Relaxed structures from a DFT study of the aqueous cleavage of the Si-N bond of Si(NH2)2(OH)-NHSiH3 (a cluster model of silicon nitride) by HF with acetic acid; 3 further explicit waters, its parts already together

They can include metastable forms and fragments. Learned potentials proposed many of the starting structures.

The reactants' complex (2 C, 1 F, 20 H, 3 N, 6 O and 2 Si atoms, singlet), relaxed in B3LYP-D4 in a continuum of water:
34
pbc="F F F"
N -3.03 1.911 -0.581
Si -1.436 1.42 -0.332
N -1.427 -0.112 0.676
O -0.575 2.454 0.571
N -0.701 1.04 -1.818
Si 0.959 1.106 -2.32
F 0.667 1.516 2.573
C 3.592 -1.199 0.139
C 2.375 -0.637 0.812
O 1.236 -1.064 0.588
O 2.607 0.358 1.628
O -2.355 -2.201 -1.056
O -1.582 0.496 3.538
O 0.326 -2.752 -1.381
H -3.672 2.096 0.186
H -3.517 1.747 -1.459
H -1.803 0.02 1.633
H -1.943 -0.879 0.198
H -0.054 2.123 1.367
H -1.343 0.683 -2.53
H 1.775 1.553 -1.17
H 1.433 -0.225 -2.777
H 1.143 2.056 -3.449
H 0.744 -2.171 -0.702
H 3.857 -0.526 -0.694
H 4.445 -1.225 0.832
H 3.384 -2.197 -0.265
H -0.452 -0.454 0.795
H -1.414 -2.461 -1.217
H -2.781 -2.998 -0.706
H -0.718 0.91 3.29
H -2.138 1.233 3.834
H 1.744 0.791 2.025
H 0.655 -2.414 -2.228

The products' complex (2 C, 1 F, 20 H, 3 N, 6 O and 2 Si atoms, singlet), relaxed in B3LYP-D4 in a continuum of water:
34
pbc="F F F"
N -3.787 -0.845 -1.91
Si -2.123 0.075 -1.457
N -0.425 0.829 -1.07
O -2.195 1.017 -2.816
N 2.987 -0.079 0.175
Si 3.759 -1.569 0.634
F -1.394 -1.399 -1.584
C 0.337 1.813 3.534
C -0.302 1.198 2.304
O -1.472 1.55 1.979
O 0.378 0.344 1.652
O -0.359 -2.24 1.065
O -2.79 0.472 -0.02
O 1.931 -0.235 -2.428
H -4.596 -0.214 -1.919
H -3.999 -1.572 -1.219
H 0.318 0.522 -1.724
H -0.129 -1.306 1.28
H -2.964 0.968 -3.401
H 3.595 0.744 0.172
H 4.182 -1.638 2.06
H 2.807 -2.678 0.384
H 4.964 -1.736 -0.215
H -0.447 1.853 -1.106
H 1.334 2.203 3.278
H 0.481 1.025 4.291
H -0.28 2.615 3.96
H -3.764 -1.312 -2.824
H -0.668 -2.199 0.147
H 2.137 0.155 0.704
H -2.238 0.883 0.716
H -0.091 0.579 -0.117
H 2.445 0.358 -2.995
H 2.369 -0.18 -1.533

An intermediate (2 C, 1 F, 20 H, 3 N, 6 O and 2 Si atoms, singlet), relaxed in B3LYP-D4 in a continuum of water:
34
pbc="F F F"
N 0.592 2.651 0.099
Si -1.057 1.613 0.235
N -2.809 0.82 0.436
O -0.682 1.121 1.767
N -0.664 0.718 -1.176
Si -1.267 -0.69 -1.989
F -1.841 3.061 0.134
C 2.648 -1.675 0.112
C 2.295 -0.347 0.748
O 1.561 -0.355 1.787
O 2.702 0.72 0.205
O -0.081 -2.443 2.235
O -2.546 -1.951 1.158
O 2.139 0.916 -2.471
H 0.635 3.355 0.842
H 1.438 2.053 0.198
H -3.284 1.253 1.235
H -3.431 0.95 -0.367
H -2.765 -0.197 0.65
H 2.463 0.837 -1.542
H -2.746 -0.747 -1.918
H -0.849 -0.61 -3.41
H -0.732 -1.96 -1.431
H 0.213 0.707 1.876
H 1.797 -1.978 -0.522
H 2.789 -2.455 0.874
H 3.54 -1.593 -0.523
H 0.682 3.16 -0.786
H 0.331 -3.24 1.87
H 0.571 -1.713 2.063
H -1.639 -2.139 1.51
H -2.681 -2.6 0.452
H 0.243 0.963 -1.589
H 2.435 1.792 -2.761

An intermediate (2 C, 1 F, 20 H, 3 N, 6 O and 2 Si atoms, singlet), relaxed in B3LYP-D4 in a continuum of water:
34
pbc="F F F"
N -0.31 0.827 -1.676
Si 1.183 0.084 -1.072
N 0.427 -1.688 -1.49
O 1.182 -0.432 0.532
N 2.539 -0.217 -2.1
Si 3.863 0.855 -2.396
F 1.809 1.623 -0.629
C -1.224 2.09 1.405
C -2.357 1.157 1.07
O -2.366 0.601 -0.12
O -3.245 0.883 1.881
O -1.827 -0.428 3.971
O -0.473 -2.033 2.098
O -2.163 -2.262 -0.058
H -0.718 0.38 -2.5
H -1.491 0.763 -0.717
H 1.054 -2.437 -1.181
H 0.279 -1.833 -2.494
H -0.483 -1.868 -1.029
H 2.59 -1.102 -2.601
H 4.766 0.17 -3.359
H 3.448 2.147 -3.001
H 4.653 1.167 -1.177
H 1.557 0.22 1.142
H -1.496 2.723 2.257
H -0.941 2.706 0.54
H -0.351 1.479 1.682
H -0.197 1.818 -1.896
H -2.406 -0.964 4.534
H -2.434 0.074 3.39
H -0.91 -1.46 2.767
H 0.123 -1.442 1.586
H -1.627 -2.264 0.772
H -2.454 -1.334 -0.131

An intermediate (2 C, 1 F, 20 H, 3 N, 6 O and 2 Si atoms, singlet), relaxed in B3LYP-D4 in a continuum of water:
34
pbc="F F F"
N 2.532 -1.386 0.42
Si 1.105 -0.079 0.66
N -0.267 1.331 0.631
O -0.047 -1.32 0.738
N 1.375 0.065 2.409
Si 2.444 1.112 3.237
F 2.278 1.15 0.366
C -3.582 -0.816 -2.687
C -2.292 -0.792 -1.892
O -1.206 -0.549 -2.498
O -2.357 -1.014 -0.646
O 2.066 2.162 -2.246
O 0.967 -0.092 -1.249
O -4.731 -1.458 0.585
H 2.403 -2.172 1.063
H 3.455 -0.99 0.617
H -0.793 1.401 -0.245
H 2.537 2.269 -1.401
H -3.862 -1.302 0.132
H 0.789 -0.53 2.991
H 2.309 0.862 4.699
H 3.879 0.908 2.884
H 2.172 2.562 3.013
H 0.144 2.253 0.805
H -3.404 -0.642 -3.756
H -4.261 -0.042 -2.297
H -4.082 -1.787 -2.547
H 2.565 -1.774 -0.527
H 0.069 -0.318 -1.705
H -0.876 -1.21 0.212
H 1.352 0.698 -1.714
H -0.951 1.17 1.376
H -4.495 -1.724 1.485
H 2.763 2.055 -2.911

An intermediate (2 C, 1 F, 20 H, 3 N, 6 O and 2 Si atoms, singlet), relaxed in B3LYP-D4 in a continuum of water:
34
pbc="F F F"
N -1.969 -2.348 -1.395
Si -1.066 -0.637 -1.072
N 0.215 -1.565 0.087
O 0.086 -0.997 -2.342
N -0.194 1.079 -0.757
Si -1.054 2.552 -1.316
F -2.135 0.067 -2.196
C 0.815 0.576 4.122
C 0.064 0.717 2.81
O 0.617 1.394 1.886
O -1.048 0.134 2.679
O 2.785 0.022 0.759
O -2.134 -0.374 0.23
O 2.632 -0.101 -2.033
H -2.98 -2.193 -1.456
H -1.836 -3.044 -0.654
H -0.2 -1.829 0.985
H 2.119 0.631 1.145
H -0.226 -0.718 -3.214
H 0.014 1.195 0.269
H -0.295 3.71 -0.786
H -1.036 2.587 -2.791
H -2.421 2.561 -0.767
H 0.552 -2.428 -0.351
H 0.149 0.268 4.94
H 1.33 1.512 4.382
H 1.586 -0.202 3.991
H -1.679 -2.789 -2.272
H 2.754 0.156 -0.213
H 0.736 1.064 -1.194
H -1.735 -0.137 1.102
H 1.065 -1.027 0.315
H 2.759 0.627 -2.659
H 1.73 -0.464 -2.232

An intermediate (2 C, 1 F, 20 H, 3 N, 6 O and 2 Si atoms, singlet), relaxed in B3LYP-D4 in a continuum of water:
34
pbc="F F F"
N 0.896 2.113 -0.31
Si -0.001 0.389 -0.56
N -1.051 -1.258 -0.476
O 1.5 -0.447 -0.56
N -0.04 0.526 -2.327
Si -1.219 1.286 -3.306
F -1.501 1.249 -0.466
C 0.004 0.11 3.648
C 0.512 -0.202 2.265
O -0.144 0.373 1.309
O 1.482 -0.964 2.083
O 0.701 -3.501 0.862
O 1.663 -2.876 -1.714
O -2.242 2.712 1.762
H 0.284 2.902 -0.537
H 1.236 2.267 0.644
H -0.594 -2.011 0.056
H -1.972 -1.106 -0.055
H -1.213 -1.622 -1.419
H -1.968 2.163 1
H -1.383 2.743 -3.036
H -0.804 1.146 -4.73
H -2.581 0.691 -3.185
H 1.76 -0.733 0.342
H -1.025 -0.272 3.743
H -0.04 1.201 3.786
H 0.639 -0.344 4.418
H 1.706 2.178 -0.932
H 1.107 -3.418 -0.03
H 1.053 -2.735 1.353
H 2.589 -3.066 -1.923
H 1.654 -1.937 -1.388
H 0.744 0.106 -2.821
H -1.75 2.336 2.507
